Relaxed structures: Pm-3m FeCo(110) on Pnma LaLuO3(100)

4 cells of FeCo(110) on 1 of LaLuO3(100), with [001] along [001]; the film is strained by +3.7% and +2.2% in the plane and −3.2% along its normal. The learned potential PET-MAD placed the film on the substrate, for up to three pairs of terminations. DFT then relaxed up to 6 Å on each side of the interface, with the rest of the substrate held and the rest of the film rigid, and the same atoms of each slab alone.

The strained slab of Pm-3m FeCo(110) alone (24 Co and 24 Fe atoms), relaxed in r2SCAN+rVV10:
48
Lattice="5.7778 0 0 0 8.2952 0 0 0 23.04" pbc="T T F"
Fe 1.813 4.127 6.612
Fe 4.702 4.127 6.612
Fe 1.813 8.275 6.612
Fe 4.702 8.275 6.612
Co 0.369 2.052 6.653
Co 3.258 2.052 6.653
Co 0.369 6.2 6.653
Co 3.258 6.2 6.653
Fe 1.813 2.047 8.533
Fe 4.702 2.047 8.533
Fe 1.813 6.194 8.533
Fe 4.702 6.194 8.533
Co 0.369 4.12 8.559
Co 3.258 4.12 8.559
Co 0.369 8.268 8.559
Co 3.258 8.268 8.559
Co 0.369 2.056 10.524
Co 3.258 2.056 10.524
Fe 1.813 4.129 10.524
Fe 4.702 4.129 10.524
Co 0.369 6.203 10.524
Co 3.258 6.204 10.524
Fe 1.813 8.277 10.524
Fe 4.702 8.277 10.524
Fe 1.813 2.052 12.488
Fe 4.702 2.052 12.488
Co 0.369 4.125 12.488
Co 3.258 4.125 12.488
Fe 1.813 6.199 12.488
Fe 4.702 6.199 12.488
Co 0.369 8.273 12.488
Co 3.258 8.273 12.488
Co 0.369 2.052 14.423
Co 3.258 2.052 14.423
Fe 1.813 4.125 14.423
Fe 4.702 4.125 14.423
Co 0.369 6.199 14.423
Co 3.258 6.199 14.423
Fe 1.813 8.273 14.423
Fe 4.702 8.273 14.423
Fe 1.813 2.052 16.358
Fe 4.702 2.052 16.358
Co 0.369 4.125 16.358
Co 3.258 4.125 16.358
Fe 1.813 6.199 16.358
Fe 4.702 6.199 16.358
Co 0.369 8.273 16.358
Co 3.258 8.273 16.358
